Relaxed surfaces of BaAgTl3 (I4mm)

Miller indices refer to the conventional cell with roughly a = 5.0 Å, c = 12.5 Å. A slab's termination, or an adsorbate's site, needn't be the most stable one. Unless it was free, the lattice is the bulk crystal's, which may come from another functional.

A (112) slab (3 Ag, 3 Ba and 9 Tl atoms), relaxed in RPBE with the first 5 atoms held:
15
Lattice="7.4045 0 0 0 7.2228 0 0 0 23.5091" pbc="T T F"
Ag 2.571 3.611 11.053
Ba 3.855 0 11.77
Tl 0.289 1.806 11.846
Tl 0.289 5.417 11.846
Tl 5.083 3.611 12.456
Ag 4.401 0 8.351
Tl 2.198 1.972 8.436
Tl 2.198 5.251 8.436
Ba 5.815 3.611 8.893
Tl 7.216 0 9.044
Ag 0.878 0 14.26
Ba 2.128 3.611 14.736
Tl 6.001 1.878 15.189
Tl 6.001 5.344 15.189
Tl 3.426 0 15.789

A (112) slab (3 Ag, 3 Ba and 9 Tl atoms), relaxed in RPBE with the first 9 atoms held:
15
Lattice="7.4045 0 0 0 7.2228 0 0 0 23.5091" pbc="T T F"
Ag 4.401 0 7.101
Tl 2.198 1.972 7.186
Tl 2.198 5.251 7.186
Ba 5.815 3.611 7.643
Tl 7.216 0 7.794
Ag 2.571 3.611 9.803
Ba 3.855 0 10.52
Tl 0.289 1.806 10.596
Tl 0.289 5.417 10.596
Tl 5.109 3.611 11.311
Ag 0.887 0 13.004
Ba 2.123 3.611 13.5
Tl 6.036 1.87 14.021
Tl 6.036 5.353 14.021
Tl 3.44 0 14.527

A (112) slab with N added as an adsorbate (3 Ag, 3 Ba, 1 N and 9 Tl atoms), relaxed in RPBE with the first 9 atoms held:
16
Lattice="0 7.2228 0 -7.4045 0 0 0 0 23.5091" pbc="T T F"
Ag -3.004 0 7.101
Tl -5.206 1.972 7.186
Tl -5.206 5.251 7.186
Ba -1.589 3.611 7.643
Tl -0.188 0 7.794
Ag -4.834 3.611 9.803
Ba -3.55 0 10.52
Tl -7.116 1.806 10.596
Tl -7.116 5.417 10.596
Tl -2.304 3.515 11.322
Ag -6.478 0.009 12.818
Ba -5.236 3.378 13.713
Tl -1.371 5.473 13.748
N -6.473 1.441 14.525
Tl -1.414 1.786 14.566
Tl -5.822 6.95 15.914

A (112) slab with N added as an adsorbate (3 Ag, 3 Ba, 1 N and 9 Tl atoms), relaxed in RPBE with the first 9 atoms held:
16
Lattice="0 7.2228 0 -7.4045 0 0 0 0 23.5091" pbc="T T F"
Ag -3.004 0 7.101
Tl -5.206 1.972 7.186
Tl -5.206 5.251 7.186
Ba -1.589 3.611 7.643
Tl -0.188 0 7.794
Ag -4.834 3.611 9.803
Ba -3.55 0 10.52
Tl -7.116 1.806 10.596
Tl -7.116 5.417 10.596
Tl -2.295 3.611 11.131
Ag -6.368 0 12.907
N -2.874 3.611 13.357
Ba -5.286 3.611 13.517
Tl -1.467 1.83 14.187
Tl -1.467 5.393 14.187
Tl -4.217 0 14.938

A (112) slab with N added as an adsorbate (3 Ag, 3 Ba, 1 N and 9 Tl atoms), relaxed in RPBE with the first 9 atoms held:
16
Lattice="0 7.2228 0 -7.4045 0 0 0 0 23.5091" pbc="T T F"
Ag -3.004 0 7.101
Tl -5.206 1.972 7.186
Tl -5.206 5.251 7.186
Ba -1.589 3.611 7.643
Tl -0.188 0 7.794
Ag -4.834 3.611 9.803
Ba -3.55 0 10.52
Tl -7.116 1.806 10.596
Tl -7.116 5.417 10.596
Tl -2.344 3.611 11.308
Ag -6.271 0 12.895
Ba -5.51 3.611 13.69
Tl -1.651 1.839 14.089
Tl -1.651 5.384 14.089
N -0.365 3.611 14.484
Tl -4.062 0 15.1

A (112) slab (3 Ag, 3 Ba and 9 Tl atoms), relaxed in RPBE with the first 6 atoms held:
15
Lattice="7.4045 0 0 0 7.2228 0 0 0 23.5091" pbc="T T F"
Ag 4.399 0 7.1
Tl 2.197 1.972 7.186
Tl 2.197 5.251 7.186
Ba 5.814 3.611 7.644
Tl 7.214 0 7.795
Ag 2.571 3.611 9.803
Ba 3.869 0 10.514
Tl 0.27 1.75 10.569
Tl 0.27 5.473 10.569
Tl 5.127 3.611 11.291
Ag 0.925 0 12.995
Ba 2.124 3.611 13.448
Tl 6.058 1.859 13.988
Tl 6.058 5.364 13.988
Tl 3.461 0 14.53

A (112) slab with O2H added as an adsorbate (3 Ag, 3 Ba, 1 H, 2 O and 9 Tl atoms), relaxed in RPBE with the first 6 atoms held:
18
Lattice="0 7.2228 0 -7.4045 0 0 0 0 23.5091" pbc="T T F"
Ag -3.005 0 7.1
Tl -5.208 1.972 7.186
Tl -5.208 5.251 7.186
Ba -1.591 3.611 7.644
Tl -0.19 0 7.795
Ag -4.834 3.611 9.803
Ba -3.486 0.001 10.485
Tl -7.119 1.76 10.53
Tl -7.116 5.442 10.522
Tl -2.305 3.677 11.329
Ag -6.332 7.162 12.85
Ba -5.336 3.486 13.622
Tl -1.431 1.627 13.785
Tl -1.3 5.464 14.025
Tl -4.242 6.987 15.067
O -4.088 2.258 15.418
O -5.229 2.794 16.266
H -4.723 3.288 16.936

A (112) slab with O2H added as an adsorbate (3 Ag, 3 Ba, 1 H, 2 O and 9 Tl atoms), relaxed in RPBE with the first 9 atoms held:
18
Lattice="0 7.2228 0 -7.4045 0 0 0 0 23.5091" pbc="T T F"
Tl -3.979 0 6.47
Tl -1.404 1.878 7.071
Tl -1.404 5.344 7.071
Ba -5.277 3.611 7.523
Ag -6.527 0 8
Tl -2.321 3.611 9.803
Tl -7.116 1.806 10.413
Tl -7.116 5.417 10.413
Ba -3.55 0 10.489
Ag -4.847 3.663 11.252
Tl -0.359 7.159 12.972
Tl -5.323 1.902 13.695
Ba -1.619 3.569 13.759
Tl -5.319 5.278 13.938
Ag -3.052 7.219 14.047
O -7.025 3.507 15.222
O -0.727 3.448 16.287
H -0.469 2.633 16.754

A (112) slab with O2H added as an adsorbate (3 Ag, 3 Ba, 1 H, 2 O and 9 Tl atoms), relaxed in RPBE with the first 9 atoms held:
18
Lattice="0 7.2228 0 -7.4045 0 0 0 0 23.5091" pbc="T T F"
Tl -3.979 0 6.47
Tl -1.404 1.878 7.071
Tl -1.404 5.344 7.071
Ba -5.277 3.611 7.523
Ag -6.527 0 8
Tl -2.321 3.611 9.803
Tl -7.116 1.806 10.413
Tl -7.116 5.417 10.413
Ba -3.55 0 10.489
Ag -4.827 3.727 11.24
Tl -0.534 7.12 12.983
Tl -5.521 1.921 13.505
Ba -1.815 3.614 13.806
Tl -5.403 5.337 13.94
Ag -3.25 0.116 14.113
O -1.941 1.786 15.446
O -2.645 2.864 16.254
H -2.098 2.849 17.06

A (112) slab with H added as an adsorbate (3 Ag, 3 Ba, 1 H and 9 Tl atoms), relaxed in RPBE with the first 9 atoms held:
16
Lattice="0 7.2228 0 -7.4045 0 0 0 0 23.5091" pbc="T T F"
Ag -3.004 0 7.101
Tl -5.206 1.972 7.186
Tl -5.206 5.251 7.186
Ba -1.589 3.611 7.643
Tl -0.188 0 7.794
Ag -4.834 3.611 9.803
Ba -3.55 0 10.52
Tl -7.116 1.806 10.596
Tl -7.116 5.417 10.596
Tl -2.247 3.639 11.236
H -4.596 0.74 12.919
Ag -6.312 7.155 12.997
Ba -5.101 3.365 13.436
Tl -1.34 1.792 13.893
Tl -1.219 5.409 13.885
Tl -3.922 7.129 15.009

A (112) slab with H added as an adsorbate (3 Ag, 3 Ba, 1 H and 9 Tl atoms), relaxed in RPBE with the first 9 atoms held:
16
Lattice="0 7.2228 0 -7.4045 0 0 0 0 23.5091" pbc="T T F"
Ag -3.004 0 7.101
Tl -5.206 1.972 7.186
Tl -5.206 5.251 7.186
Ba -1.589 3.611 7.643
Tl -0.188 0 7.794
Ag -4.834 3.611 9.803
Ba -3.55 0 10.52
Tl -7.116 1.806 10.596
Tl -7.116 5.417 10.596
Tl -2.262 3.64 11.305
H -3.699 1.221 12.929
Ag -6.919 7.134 13.014
Ba -5.288 3.324 13.396
Tl -1.619 5.235 14.104
Tl -1.706 1.749 14.204
Tl -4.389 7.046 14.613

A (112) slab with H added as an adsorbate (3 Ag, 3 Ba, 1 H and 9 Tl atoms), relaxed in RPBE with the first 9 atoms held:
16
Lattice="0 7.2228 0 -7.4045 0 0 0 0 23.5091" pbc="T T F"
Ag -3.004 0 7.101
Tl -5.206 1.972 7.186
Tl -5.206 5.251 7.186
Ba -1.589 3.611 7.643
Tl -0.188 0 7.794
Ag -4.834 3.611 9.803
Ba -3.55 0 10.52
Tl -7.116 1.806 10.596
Tl -7.116 5.417 10.596
Tl -2.245 3.611 11.211
Ag -6.405 0 13.029
H -4.568 0 12.958
Ba -5.094 3.611 13.436
Tl -1.345 1.806 13.884
Tl -1.345 5.416 13.884
Tl -3.946 0 15.144

A (112) slab with H added as an adsorbate (3 Ag, 3 Ba, 1 H and 9 Tl atoms), relaxed in RPBE with the first 9 atoms held:
16
Lattice="0 7.2228 0 -7.4045 0 0 0 0 23.5091" pbc="T T F"
Ag -3.004 0 7.101
Tl -5.206 1.972 7.186
Tl -5.206 5.251 7.186
Ba -1.589 3.611 7.643
Tl -0.188 0 7.794
Ag -4.834 3.611 9.803
Ba -3.55 0 10.52
Tl -7.116 1.806 10.596
Tl -7.116 5.417 10.596
Tl -2.258 3.611 11.254
Ag -6.416 0 12.925
Ba -5.154 3.611 13.475
Tl -1.24 1.871 13.939
Tl -1.24 5.352 13.939
Tl -3.807 0 14.199
H -4.087 0 16.02
